Relaxed surfaces of ScZr3Hf6N12 (P2/m)

Miller indices refer to the conventional cell with roughly a = 10.5 Å, b = 3.2 Å, c = 8.8 Å, beta = 113.0°. A slab's termination, or an adsorbate's site, needn't be the most stable one. Unless it was free, the lattice is the bulk crystal's, which may come from another functional.

A (310) slab (30 Hf, 60 N, 5 Sc and 15 Zr atoms), relaxed in LDA:
110
Lattice="8.7623 0 0 -4.119 13.5419 0 0 0 24.5636" pbc="T T F"
N 6.674 1.975 7.374
N 4.591 8.789 7.439
Hf 4.704 6.725 7.74
Hf 2.644 13.42 7.711
N 4.46 0.036 7.777
N 2.252 2.298 7.782
Zr 4.698 2.27 7.795
N 4.453 4.503 7.783
N 2.385 6.819 7.804
N 0.189 9.076 7.817
Hf 2.585 9.08 7.833
N 2.386 11.218 7.796
Hf 2.173 0.079 7.919
N 0.086 0.291 7.901
Hf -0.149 2.437 7.927
Zr 2.325 4.524 7.87
N 0.212 4.623 7.925
Zr 0.088 6.908 7.922
Sc 0.27 11.3 7.875
N -2.002 7.105 7.973
Hf -2.199 9.269 7.975
N -1.84 11.412 7.969
N 2.559 13.399 9.711
N 4.596 6.678 9.755
N 4.593 2.316 9.892
Hf 4.747 4.504 9.934
N 2.487 9.04 9.9
Hf 2.687 11.274 9.93
N 2.229 0.095 9.984
Zr 4.562 0.055 10.042
N 0.035 2.422 9.988
N 2.414 4.618 10.006
Hf 2.519 6.824 10.019
N 0.181 6.914 10.006
N 0.351 11.345 10.018
Hf -0.054 0.207 10.125
Zr 2.326 2.363 10.06
Zr 0.023 4.629 10.097
N -1.966 9.228 10.053
Sc 0.265 9.162 10.071
Hf -2.002 11.42 10.102
Hf 6.617 7.019 10.159
N 6.736 4.902 10.294
N 4.697 11.61 10.269
N 4.58 4.455 12.065
Hf 2.698 9.039 12.149
N 2.547 11.158 12.056
Hf 4.735 2.28 12.171
Hf 2.533 4.628 12.216
N 2.455 6.829 12.216
N 0.339 9.141 12.242
N 4.619 0.1 12.261
N 0.024 0.21 12.302
Zr 2.322 0.155 12.282
Zr 0.022 2.431 12.308
N 2.414 2.405 12.28
N 0.186 4.711 12.322
Sc 0.262 6.926 12.282
N -1.93 7.022 12.348
Hf -2.009 9.224 12.348
N -1.89 11.447 12.284
Zr 0.502 11.42 12.256
Hf 6.588 4.813 12.414
Hf 4.551 11.571 12.393
N 6.739 2.694 12.507
N 4.706 9.396 12.499
N 4.589 2.241 14.294
N 2.55 8.949 14.269
Hf 4.698 0.102 14.439
Hf 2.669 6.833 14.405
Zr 0.081 0.254 14.521
Hf 2.527 2.431 14.462
N 0.173 2.506 14.545
N 2.49 4.623 14.511
Sc 0.26 4.689 14.493
Hf -1.995 7.027 14.544
Zr 0.501 9.223 14.467
Zr -1.802 11.489 14.504
N 2.414 0.215 14.579
Hf 6.599 2.578 14.634
N 0.344 6.938 14.558
N -1.889 9.233 14.557
Hf 4.539 9.348 14.63
N 0.49 11.43 14.575
N 6.8 4.812 14.663
N 4.693 11.536 14.672
N 4.691 7.173 14.808
N 6.728 0.453 14.852
Hf 2.471 0.23 16.644
N 2.364 2.44 16.595
Hf 2.723 4.582 16.588
N 2.526 6.746 16.591
Zr 0.437 6.944 16.642
N 0.312 9.229 16.638
Hf 0.673 11.414 16.636
N 4.558 0.019 16.663
Sc 0.254 2.552 16.689
N 0.335 4.775 16.746
Hf 6.702 4.772 16.73
Zr -1.801 9.328 16.693
N 0.184 0.274 16.787
N 6.9 2.634 16.768
N -1.861 7.033 16.76
Hf 4.583 7.127 16.824
N 4.834 9.348 16.78
N -1.728 11.554 16.782
Zr 4.589 11.581 16.769
Hf 6.643 0.432 16.852
N 4.695 5.062 17.124
N 2.613 11.876 17.189

A (10-2) slab (18 Hf, 36 N, 3 Sc and 9 Zr atoms), relaxed in LDA with the first 22 atoms held:
66
Lattice="3.1552 0 0 0 19.3759 0 0 0 26.3475" pbc="T T F"
Hf 1.578 1.355 11.88
Hf 1.578 17.642 11.968
N 0 2.786 12.069
N 0 6.784 12.105
N 0 9.766 12.081
N 0 12.858 12.123
Zr 1.578 14.473 12.087
N 0 16.087 12.05
N 0 19.179 12.092
Hf 1.578 11.304 12.206
Hf 1.578 8.214 12.294
Zr 0 3.048 14.128
Hf 0 6.189 14.085
N 1.578 1.46 14.239
N 1.578 4.635 14.238
N 1.578 7.631 14.286
N 1.578 11.508 14.267
N 1.578 14.503 14.315
N 1.578 17.679 14.314
Sc 0 19.257 14.276
Zr 0 16.091 14.425
Hf 0 12.95 14.468
N 0 9.516 7.642
N 0 0.349 7.692
N 0 6.502 7.668
Hf 1.578 11.163 7.724
N 0 12.427 7.717
N 0 3.353 7.795
Zr 1.578 4.938 7.761
Hf 1.578 8.025 7.831
N 0 16.809 7.758
Hf 1.578 1.747 7.911
Hf 1.578 18.073 7.961
Hf 0 16.038 9.611
Zr 0 12.906 9.704
N 1.578 11.254 9.84
N 1.578 1.955 9.893
N 1.578 4.922 9.89
Sc 0 9.673 9.923
N 1.578 14.48 9.852
N 1.578 17.475 9.917
Zr 0 6.525 10.036
N 1.578 8.131 9.952
Hf 0 3.422 10.113
Hf 1.578 10.895 16.248
Hf 1.578 7.836 16.337
N 0 6.294 16.39
N 0 12.359 16.447
N 0 3.045 16.493
Zr 1.578 4.714 16.481
N 0 9.383 16.489
N 0 16.313 16.478
N 0 19.313 16.48
Hf 1.578 1.443 16.626
Hf 1.578 17.73 16.755
Zr 0 12.608 18.444
Hf 0 15.694 18.425
N 1.578 10.986 18.536
N 1.578 1.874 18.604
Hf 0 3.147 18.646
Zr 0 6.309 18.587
N 1.578 7.885 18.645
Sc 0 9.439 18.605
N 1.578 16.964 18.614
N 1.578 14.045 18.662
N 1.578 4.786 18.813

A (10-1) slab (12 Hf, 24 N, 2 Sc and 6 Zr atoms), relaxed in LDA with the first 22 atoms held:
44
Lattice="3.1552 0 0 0 10.74 0 0 0 31.1264" pbc="T T F"
N 1.578 5.178 11.825
N 0 0.093 11.981
Zr 1.578 1.582 12.606
N 0 3.071 13.231
N 1.578 8.725 13.388
Hf 1.578 4.524 13.79
Hf 0 9.961 14.16
N 0 5.877 14.53
N 1.578 0.701 14.654
Hf 1.578 7.381 14.969
Zr 0 2.106 15.401
N 0 8.61 15.725
N 1.578 3.601 15.947
Sc 0 5.058 16.557
N 1.578 6.514 17.167
N 0 1.506 17.388
Zr 0 8.009 17.713
Hf 1.578 2.735 18.144
N 1.578 9.414 18.46
N 0 4.239 18.583
Hf 0 0.155 18.954
Hf 1.578 5.592 19.324
Zr 0 6.102 7.654
N 1.578 7.449 8.112
Sc 0 8.925 8.741
N 1.578 10.306 9.321
N 0 5.286 9.421
Zr 0 0.973 9.997
Hf 1.578 6.539 10.322
N 1.578 2.479 10.46
N 0 8.033 10.674
Hf 0 3.885 11.065
Hf 1.578 9.374 11.439
N 1.578 1.4 19.706
N 0 7.085 19.815
Zr 1.578 8.539 20.697
N 0 10.068 21.029
N 1.578 4.885 21.206
Hf 1.578 0.825 21.637
Hf 0 6.168 22.145
N 0 1.977 22.367
N 1.578 7.493 22.354
Hf 1.578 3.622 22.808
N 0 4.658 23.508
